Relaxed crystal structures

Cr2SiO4 (Fddd), relaxed in r2SCAN+rVV10:
{"group": "Fddd", "origin": 2, "cell": {"a": 5.677, "b": 9.515, "c": 11.102}, "sites": [["Cr", "16f", 0.125, 0.4878, 0.125], ["Si", "8a", 0.125, 0.125, 0.125], ["O", "32h", 0.0437, 0.2685, 0.4509]]}

Gd2Ni2Cl (P-6m2), relaxed in r2SCAN+rVV10:
{"group": "P-6m2", "cell": {"a": 3.945, "c": 7.804}, "sites": [["Gd", "2g", 0, 0, 0.2236], ["Ni", "1c", "1/3", "2/3", 0], ["Ni", "1e", "2/3", "1/3", 0], ["Cl", "1d", "1/3", "2/3", 0.5]]}

Gd2Ni2Cl (P63/mmc), relaxed in r2SCAN+rVV10:
{"group": "P6_3/mmc", "cell": {"a": 3.959, "c": 15.368}, "sites": [["Gd", "4f", "1/3", "2/3", 0.1368], ["Ni", "2b", 0, 0, 0.25], ["Ni", "2d", "1/3", "2/3", 0.75], ["Cl", "2a", 0, 0, 0]]}

MnAl2O4 (Fd-3m), relaxed in r2SCAN+rVV10:
{"group": "Fd-3m", "origin": 2, "cell": {"a": 8.179}, "sites": [["Mn", "8a", 0.125, 0.125, 0.125], ["Al", "16d", 0.5, 0.5, 0.5], ["O", "32e", 0.2662, 0.2662, 0.2662]]}
